Relaxed structures: P21/m Zn3Mo2O9(001) on I-42d CuInSe2(101)

2 cells of Zn3Mo2O9(001) on 3 of CuInSe2(101), with [010] along [11-1]; the film is strained by +2.7% and +0.2% in the plane and −1.2% along its normal. The learned potential PET-MAD placed the film on the substrate, for up to three pairs of terminations. DFT then relaxed up to 6 Å on each side of the interface, with the rest of the substrate held and the rest of the film rigid, and the same atoms of each slab alone.

The interface (30 Cu, 30 In, 24 Mo, 108 O, 60 Se and 36 Zn atoms), relaxed in r2SCAN+rVV10:
288
Lattice="-2.893 6.4874 0 -14.4651 -6.4874 0 0 0 60.48" pbc="T T F"
Se -12.857 -4.429 6.786
Se -9.964 2.059 6.786
Se -4.178 2.059 6.786
Cu -14.464 -5.808 7.559
Cu -11.571 0.68 7.559
Cu -5.785 0.68 7.559
Cu -14.17 -3.112 8.154
Cu -8.384 -3.112 8.154
Cu -5.491 3.376 8.154
Se -13.161 -0.758 8.333
Se -7.375 -0.758 8.333
Se -4.482 5.729 8.333
In -11.69 -5.101 8.977
In -8.797 1.387 8.977
In -3.011 1.387 8.977
Se -15.82 -3.203 9.792
Se -10.034 -3.203 9.792
Se -7.141 3.284 9.792
In -11.594 -1.179 10.381
In -5.808 -1.179 10.381
In -2.915 5.309 10.381
Se -13.01 -5.686 11.183
Se -10.117 0.802 11.183
Se -4.331 0.802 11.183
Cu -14.465 -3.834 11.676
Cu -8.679 -3.834 11.676
Cu -5.786 2.654 11.676
Se -13.193 -1.889 12.323
Se -7.407 -1.889 12.323
Se -4.514 4.598 12.323
Cu -14.465 0.055 12.97
Cu -8.679 0.055 12.97
Cu -2.893 0.055 12.97
Se -13.019 1.922 13.461
Se -7.233 1.922 13.461
Se -1.447 1.921 13.461
In -11.572 -2.544 14.265
In -5.786 -2.544 14.265
In -2.893 3.944 14.265
Se -15.737 -0.599 14.912
Se -9.951 -0.599 14.912
Se -4.165 -0.599 14.912
In -14.465 -5.142 15.56
In -11.572 1.345 15.56
In -5.786 1.345 15.56
Se -13.019 -3.12 16.363
Se -7.233 -3.12 16.363
Se -4.34 3.368 16.363
Cu -14.465 -1.253 16.854
Cu -8.679 -1.253 16.854
Cu -2.893 -1.253 16.854
Se -13.193 0.691 17.502
Se -7.407 0.691 17.502
Se -1.621 0.691 17.502
Cu -11.572 -3.852 18.149
Cu -8.679 2.635 18.149
Cu -2.893 2.635 18.149
Se -15.912 -1.986 18.64
Se -10.126 -1.986 18.64
Se -7.233 4.502 18.64
In -14.465 -6.451 19.444
In -11.572 0.037 19.444
In -5.786 0.037 19.444
Se -12.844 -4.506 20.091
Se -9.951 1.981 20.091
Se -4.165 1.981 20.091
In -14.465 -2.562 20.738
In -8.679 -2.562 20.738
In -5.786 3.926 20.738
Se -13.019 -0.54 21.542
Se -7.233 -0.54 21.542
Se -1.447 -0.54 21.542
Cu -11.572 -5.16 22.033
Cu -8.679 1.327 22.033
Cu -2.893 1.327 22.033
Se -10.3 -3.216 22.681
Se -7.407 3.271 22.681
Se -1.621 3.271 22.681
Cu -11.572 -1.272 23.328
Cu -5.786 -1.272 23.328
Cu -2.893 5.216 23.328
Se -15.912 0.595 23.819
Se -10.126 0.595 23.819
Se -4.34 0.595 23.819
In -14.465 -3.87 24.623
In -8.679 -3.87 24.623
In -5.786 2.617 24.623
Se -12.844 -1.926 25.27
Se -7.058 -1.926 25.27
Se -4.165 4.561 25.27
In -14.465 0.018 25.917
In -8.679 0.018 25.917
In -2.893 0.018 25.917
Se -10.123 -4.46 26.72
Se -1.442 2.018 26.748
Se -7.245 2.07 26.715
Cu -5.811 -2.562 27.241
Cu -2.892 3.889 27.207
Cu -11.652 -2.656 27.251
Se -16.061 -0.653 27.841
Se -10.308 -0.709 27.786
Se -4.566 -0.574 27.836
Cu -11.583 1.218 28.467
Cu -14.565 -5.282 28.589
Cu -5.863 1.355 28.552
Se -10.149 3.105 28.997
Se -4.392 3.28 29.001
Se -13.04 -3.481 29.068
In -14.201 -1.219 29.627
In -8.654 -1.299 29.733
In -2.926 -1.152 29.762
Se -12.585 0.556 30.535
Se -7.042 0.559 30.46
Se -1.511 0.87 30.635
In -11.343 -4.086 31
In -8.569 2.567 30.973
In -2.712 3.156 30.974
Se -10.475 -1.755 31.512
Se -15.983 -1.064 31.487
Se -7.16 4.549 31.825
O -12.174 -4.727 32.942
O -8.841 2.205 33.148
O -3.299 2.921 33.054
O -14.999 -4.213 33.155
O -7.369 -1.547 33.263
O -11.738 2.324 33.338
O -13.259 -2.022 33.431
Zn -2.044 1.047 33.381
O -6.029 1.126 33.42
Zn -9.202 -2.119 33.494
O -4.262 5.685 33.499
Zn -14.657 -0.592 33.613
Zn -6.927 2.826 33.569
Mo -13.444 -3.731 33.801
O -10.391 -0.087 33.926
Mo -10.325 1.616 34.109
Mo -6.312 -0.451 34.226
Mo -3.318 4.377 34.206
O -16.171 -1.536 34.58
O -4.794 -1.166 34.604
O -2.544 1.298 35.224
O -9.765 -2.329 35.316
O -13.998 0.122 35.323
O -6.711 2.951 35.448
O -13.485 -4.012 35.521
O -7.158 -0.233 35.766
O -10.342 1.956 35.845
O -4.011 4.012 35.754
Mo -10.054 -2.128 37.029
Mo -2.798 1.103 36.957
Mo -14.243 -0.114 37.063
O -4.401 0.45 37.246
Mo -7.058 3.133 37.152
O -11.661 -2.751 37.371
Zn -6.184 -0.351 37.444
Zn -13.368 -3.635 37.452
O -5.614 -2.367 37.471
O -14.511 -1.83 37.456
O -12.81 -5.74 37.581
O -9.935 -0.434 37.566
O -1.517 0.041 37.593
Zn -11.052 1.356 37.608
Zn -3.869 4.476 37.7
O -7.332 1.52 37.793
O -2.621 2.682 37.758
O -8.838 -3.094 37.881
O -12.866 0.53 37.974
O -5.634 3.774 37.974
Zn -14.318 -5.991 39.144
O -14.327 -4.055 39.1
Zn -15.762 -2.745 39.142
Zn -7.085 -2.747 39.144
O -7.095 -0.812 39.1
Zn -8.529 0.499 39.142
O -9.968 1.804 39.186
O -2.735 5.048 39.186
O -11.429 -2.773 40.316
O -4.197 0.47 40.316
O -12.618 -5.627 40.565
Zn -13.206 -3.549 40.623
O -5.385 -2.384 40.565
O -14.379 -1.741 40.585
Zn -5.973 -0.305 40.623
O -7.146 1.502 40.585
O -8.586 -3.021 40.741
O -9.747 -0.42 40.742
O -1.354 0.223 40.741
O -2.515 2.824 40.742
Zn -10.889 1.384 40.862
Zn -3.657 4.628 40.862
O -12.669 0.605 41.051
O -5.437 3.849 41.051
Mo -10.043 -2.118 41.192
Mo -2.81 1.126 41.192
Mo -14.252 -0.127 41.326
Mo -7.02 3.117 41.326
O -13.376 -3.624 42.55
O -6.143 -0.38 42.55
O -10.289 1.652 42.697
O -3.057 4.895 42.697
O -10.353 -2.264 42.917
O -3.12 0.979 42.917
O -14.508 -0.235 43.062
O -7.275 3.008 43.062
Mo -13.627 -3.731 44.287
Mo -6.395 -0.488 44.287
Mo -10.601 1.505 44.42
Mo -3.369 4.749 44.42
O -15.207 -4.467 44.566
O -7.975 -1.224 44.566
Zn -9.756 -2 44.752
Zn -2.524 1.244 44.752
O -9.165 -4.085 44.873
O -1.933 -0.841 44.873
O -10.899 -0.194 44.87
O -3.666 3.05 44.87
O -12.366 -4.714 45.047
O -13.502 -2.115 45.024
O -5.134 -1.471 45.047
Zn -14.671 -0.313 44.99
O -6.269 1.129 45.024
Zn -7.438 2.931 44.99
O -16.451 -1.078 45.301
O -9.219 2.166 45.301
O -10.68 -2.42 46.427
O -3.447 0.824 46.427
Zn -10.67 -4.355 46.471
Zn -12.114 -1.109 46.468
Zn -3.438 -1.111 46.471
O -13.553 0.196 46.513
Zn -4.882 2.135 46.468
O -6.32 3.44 46.513
O -15.014 -4.381 47.642
O -7.782 -1.138 47.642
O -8.97 -3.992 47.891
Zn -9.558 -1.913 47.949
O -1.738 -0.748 47.891
O -10.731 -0.105 47.912
Zn -2.326 1.331 47.949
O -3.499 3.138 47.912
O -12.172 -4.628 48.068
O -13.333 -2.028 48.068
O -4.939 -1.385 48.068
O -6.1 1.216 48.068
Zn -14.474 -0.224 48.189
Zn -7.242 3.02 48.189
O -16.254 -1.002 48.378
O -9.022 2.241 48.378
Mo -13.628 -3.726 48.519
Mo -6.395 -0.482 48.519
Mo -10.605 1.509 48.653
Mo -3.372 4.753 48.653
O -9.769 -2.014 49.877
O -2.536 1.229 49.877
O -13.792 0.096 49.991
O -6.56 3.339 49.991
O -13.946 -3.865 50.235
O -6.714 -0.621 50.235
O -10.855 1.415 50.381
O -3.622 4.659 50.381
Mo -10.016 -2.109 51.607
Mo -2.784 1.134 51.607
Mo -14.112 -0.051 51.709
Mo -6.88 3.192 51.709
O -11.592 -2.81 51.928
O -4.36 0.434 51.928
Zn -13.349 -3.6 52.097
Zn -6.116 -0.357 52.097
O -12.667 -5.609 52.154
O -5.435 -2.366 52.154
O -14.384 -1.75 52.151
O -7.151 1.493 52.151
O -9.935 -0.495 52.341
Zn -10.999 1.346 52.342
O -2.702 2.748 52.341
Zn -3.766 4.589 52.342
O -8.766 -3.12 52.359
O -1.534 0.124 52.359
O -12.745 0.561 52.621
O -5.512 3.804 52.621
Zn -14.263 -5.96 53.517
Zn -15.712 -2.713 53.518
Zn -7.031 -2.717 53.517
Zn -8.48 0.531 53.518
O -14.448 -4.094 53.611
O -7.216 -0.851 53.611
O -9.732 1.913 53.683
O -2.5 5.157 53.683

The strained slab of P21/m Zn3Mo2O9(001) alone (24 Mo, 108 O and 36 Zn atoms), relaxed in r2SCAN+rVV10:
168
Lattice="-2.893 6.4874 0 -14.4651 -6.4874 0 0 0 34.56" pbc="T T F"
O -15.143 -4.406 6.921
O -7.91 -1.162 6.921
O -9.092 -3.917 7.235
O -13.572 -2.034 7.239
O -1.86 -0.674 7.235
O -10.75 -0.205 7.234
O -6.339 1.21 7.239
O -3.518 3.038 7.234
O -12.329 -4.827 7.252
O -5.096 -1.583 7.251
Zn -9.595 -1.915 7.43
Zn -2.363 1.328 7.43
O -16.406 -1.085 7.568
Zn -14.656 -0.303 7.6
O -9.174 2.159 7.568
Zn -7.424 2.941 7.599
Mo -13.695 -3.759 7.694
Mo -6.461 -0.515 7.694
Mo -10.757 1.454 7.896
Mo -3.525 4.697 7.896
O -9.868 -2.039 9.308
O -13.913 0.017 9.343
O -2.637 1.205 9.308
O -6.68 3.261 9.343
O -13.923 -3.851 9.438
O -6.69 -0.607 9.438
O -10.936 1.374 9.647
O -3.704 4.617 9.647
Mo -10.104 -2.145 11.035
Mo -2.871 1.098 11.035
Mo -14.259 -0.12 11.061
Mo -7.026 3.124 11.061
Zn -13.462 -3.658 11.326
O -11.688 -2.855 11.309
Zn -6.229 -0.415 11.326
O -4.454 0.387 11.31
O -12.843 -5.707 11.466
O -5.61 -2.463 11.466
O -14.558 -1.818 11.495
O -7.325 1.425 11.495
Zn -11.086 1.308 11.592
Zn -3.853 4.551 11.592
O -8.801 -3.134 11.727
O -9.973 -0.514 11.728
O -1.567 0.11 11.726
O -2.741 2.729 11.728
O -12.868 0.529 11.924
O -5.635 3.773 11.924
O -14.328 -4.056 13.05
O -7.096 -0.812 13.05
Zn -14.319 -5.992 13.094
Zn -15.763 -2.745 13.091
Zn -7.086 -2.748 13.094
Zn -8.531 0.499 13.091
O -9.969 1.803 13.136
O -2.736 5.047 13.136
O -11.431 -2.774 14.265
O -4.198 0.47 14.265
O -12.619 -5.628 14.514
O -5.386 -2.384 14.514
O -14.38 -1.742 14.535
O -7.148 1.502 14.535
Zn -13.207 -3.549 14.572
Zn -5.974 -0.305 14.572
O -8.588 -3.021 14.691
O -9.749 -0.42 14.691
O -1.355 0.222 14.691
O -2.516 2.823 14.691
Zn -10.891 1.384 14.812
Zn -3.658 4.627 14.812
O -12.67 0.605 15.001
O -5.438 3.848 15.001
Mo -10.044 -2.119 15.142
Mo -2.811 1.125 15.142
Mo -14.253 -0.127 15.276
Mo -7.021 3.116 15.276
O -13.377 -3.624 16.5
O -6.144 -0.381 16.5
O -10.29 1.651 16.646
O -3.058 4.895 16.646
O -10.354 -2.265 16.866
O -3.122 0.979 16.866
O -14.509 -0.236 17.011
O -7.276 3.008 17.011
Mo -13.628 -3.732 18.236
Mo -6.396 -0.488 18.236
Mo -10.602 1.504 18.37
Mo -3.37 4.748 18.37
O -15.209 -4.468 18.515
O -7.976 -1.224 18.515
Zn -9.758 -2 18.702
Zn -2.525 1.243 18.702
O -9.167 -4.086 18.823
O -1.934 -0.842 18.823
O -10.9 -0.195 18.819
O -3.668 3.049 18.819
Zn -14.672 -0.314 18.939
Zn -7.44 2.93 18.939
O -12.368 -4.715 18.996
O -13.503 -2.116 18.974
O -5.135 -1.471 18.996
O -6.27 1.128 18.974
O -16.453 -1.079 19.25
O -9.22 2.165 19.25
Zn -10.671 -4.356 20.421
O -10.681 -2.42 20.376
Zn -12.116 -1.109 20.418
Zn -3.439 -1.112 20.421
O -3.448 0.824 20.376
Zn -4.883 2.134 20.418
O -13.554 0.196 20.462
O -6.322 3.439 20.462
O -15.016 -4.382 21.592
O -7.783 -1.138 21.592
O -8.971 -3.992 21.841
O -1.739 -0.748 21.841
Zn -9.559 -1.913 21.899
O -10.733 -0.106 21.862
Zn -2.327 1.33 21.899
O -3.5 3.138 21.862
O -12.173 -4.629 22.017
O -13.334 -2.028 22.018
O -4.94 -1.386 22.017
O -6.101 1.216 22.018
Zn -14.476 -0.224 22.139
Zn -7.243 3.019 22.139
O -16.256 -1.003 22.328
O -9.023 2.241 22.328
Mo -13.629 -3.727 22.469
Mo -6.396 -0.483 22.469
Mo -10.606 1.509 22.603
Mo -3.373 4.752 22.603
O -9.77 -2.015 23.827
O -2.537 1.229 23.827
O -13.793 0.095 23.941
O -6.561 3.339 23.941
O -13.947 -3.865 24.185
O -6.715 -0.622 24.185
O -10.856 1.414 24.331
O -3.623 4.658 24.331
Mo -10.017 -2.11 25.557
Mo -2.785 1.134 25.557
Mo -14.114 -0.052 25.659
Mo -6.881 3.192 25.659
O -11.594 -2.81 25.878
O -4.361 0.433 25.878
Zn -13.35 -3.601 26.047
Zn -6.118 -0.357 26.047
O -12.669 -5.61 26.103
O -5.436 -2.366 26.103
O -14.385 -1.751 26.101
O -7.153 1.493 26.101
O -8.768 -3.121 26.308
O -9.936 -0.496 26.29
O -1.535 0.123 26.308
Zn -11 1.345 26.292
O -2.704 2.748 26.29
Zn -3.767 4.589 26.292
O -12.746 0.56 26.571
O -5.514 3.804 26.571
Zn -14.265 -5.961 27.467
Zn -15.714 -2.713 27.467
Zn -7.032 -2.717 27.467
Zn -8.481 0.53 27.467
O -14.449 -4.095 27.56
O -7.217 -0.851 27.56
O -9.734 1.912 27.633
O -2.501 5.156 27.633
